Relaxed structures: P42/mnm IrO2(101) on P63/mmc ZrNi3(10-10)

1 cell of IrO2(101) on 1 of ZrNi3(10-10), with [010] along [0001]; the film is strained by −4.1% and −4.6% in the plane and +3.7% along its normal. The learned potential PET-MAD placed the film on the substrate, for up to three pairs of terminations. DFT then relaxed up to 6 Å on each side of the interface, with the rest of the substrate held and the rest of the film rigid, and the same atoms of each slab alone.

The interface (10 Ir, 18 Ni, 20 O and 6 Zr atoms), relaxed in r2SCAN+rVV10:
54
Lattice="4.2634 0 0 0 5.2483 0 0 0 40.32" pbc="T T F"
Zr 1.069 2.626 7.31
Ni 1.065 0 7.475
Ni 3.2 1.2 8.025
Ni 3.198 4.05 8.026
Ni 1.068 1.252 9.495
Ni 1.068 3.999 9.494
Ni 3.198 0.001 10.198
Zr 3.199 2.626 10.224
Zr 1.066 0 11.804
Ni 1.066 2.625 11.881
Ni 3.198 1.4 12.587
Ni 3.198 3.848 12.587
Ni 1.066 1.4 14.001
Ni 1.066 3.848 14.001
Ni 3.195 2.621 14.699
Zr 3.192 5.245 14.802
Zr 1.058 2.595 16.343
Ni 1.054 5.224 16.435
Ni 3.189 1.238 17.108
Ni 3.188 3.976 17.078
Ni 0.992 4.01 18.51
Ni 1.006 1.145 18.585
Ni 3.214 5.2 19.059
Zr 3.153 2.626 19.489
O 2.128 0.856 20.397
O 1.397 3.465 20.373
Ir 0.642 1.829 21.288
Ir 2.811 4.509 21.395
O 4.2 0.279 22.262
O 3.598 2.907 22.279
O 1.497 1.697 23.319
O 2.039 4.328 23.324
Ir 0.693 0.146 24.124
Ir 2.82 2.761 24.13
O 3.617 1.211 24.999
O 4.163 3.832 24.997
O 1.471 0.006 25.95
O 2.038 2.63 25.949
Ir 2.821 1.063 26.814
Ir 0.689 3.687 26.814
O 4.175 2.103 27.664
O 3.599 4.728 27.664
O 2.046 0.906 28.64
O 1.463 3.531 28.639
Ir 0.707 1.948 29.509
Ir 2.801 4.572 29.51
O 4.216 0.333 30.304
O 3.559 2.959 30.306
O 1.493 1.758 31.341
O 2.015 4.381 31.341
Ir 0.578 0.183 32.179
Ir 2.93 2.805 32.181
O 3.588 1.281 33.066
O 4.184 3.906 33.06

The strained slab of P42/mnm IrO2(101) alone (10 Ir and 20 O atoms), relaxed in r2SCAN+rVV10:
30
Lattice="4.2634 0 0 0 5.2483 0 0 0 25.6" pbc="T T F"
O 1.996 0.696 6.589
O 1.45 3.32 6.59
Ir 0.74 1.819 7.434
Ir 2.707 4.443 7.434
O 4.106 0.249 8.282
O 3.604 2.873 8.282
O 1.437 1.642 9.267
O 2.009 4.266 9.267
Ir 0.636 0.075 10.101
Ir 2.81 2.699 10.101
O 3.586 1.145 10.993
O 4.124 3.769 10.993
O 2.001 2.561 11.931
O 1.446 5.185 11.931
Ir 2.79 0.998 12.801
Ir 0.657 3.622 12.8
O 4.144 2.038 13.65
O 3.567 4.662 13.651
O 2.015 0.841 14.626
O 1.432 3.466 14.626
Ir 0.676 1.883 15.495
Ir 2.77 4.507 15.496
O 4.185 0.268 16.291
O 3.527 2.894 16.292
O 1.461 1.693 17.328
O 1.983 4.316 17.328
Ir 0.546 0.118 18.166
Ir 2.898 2.74 18.168
O 4.153 3.841 19.047
O 3.557 1.216 19.053

The interface (10 Ir, 18 Ni, 20 O and 6 Zr atoms), relaxed in r2SCAN+rVV10:
54
Lattice="4.2634 0 0 0 5.2483 0 0 0 40.32" pbc="T T F"
Ni 1.067 1.227 7.294
Ni 1.065 4.02 7.295
Ni 3.196 0 7.904
Zr 3.199 2.625 8
Zr 1.065 0 9.492
Ni 1.066 2.625 9.624
Ni 3.197 1.412 10.326
Ni 3.197 3.836 10.326
Ni 1.066 1.403 11.738
Ni 1.065 3.847 11.739
Ni 3.198 2.624 12.441
Zr 3.198 0 12.543
Zr 1.066 2.624 14.058
Ni 1.066 0 14.159
Ni 3.193 1.202 14.854
Ni 3.192 4.043 14.854
Ni 1.057 1.197 16.284
Ni 1.055 4.05 16.286
Zr 3.188 2.618 16.999
Ni 3.176 5.242 17.021
Ni 0.977 2.634 18.485
Zr 1.075 0.011 18.8
Ni 3.263 3.79 19.345
Ni 3.333 1.46 19.36
O 1.79 1.254 20.43
O 1.629 3.995 20.427
Ir 0.586 2.535 21.311
Ir 2.85 5.168 21.453
O 4.066 1.093 22.348
O 3.725 3.708 22.367
O 1.552 2.395 23.235
O 1.982 5.024 23.285
Ir 0.686 0.897 24.125
Ir 2.825 3.499 24.136
O 3.65 1.98 25.024
O 4.123 4.607 25.026
O 1.497 0.733 25.937
O 2.006 3.353 25.937
Ir 2.819 1.81 26.82
Ir 0.687 4.434 26.82
O 3.597 0.226 27.67
O 4.174 2.85 27.67
O 2.044 1.653 28.646
O 1.462 4.278 28.645
Ir 2.8 0.071 29.515
Ir 0.705 2.695 29.514
O 4.215 1.08 30.31
O 3.557 3.706 30.312
O 1.491 2.505 31.347
O 2.013 5.128 31.347
Ir 0.576 0.931 32.185
Ir 2.928 3.553 32.187
O 3.587 2.028 33.072
O 4.182 4.653 33.066
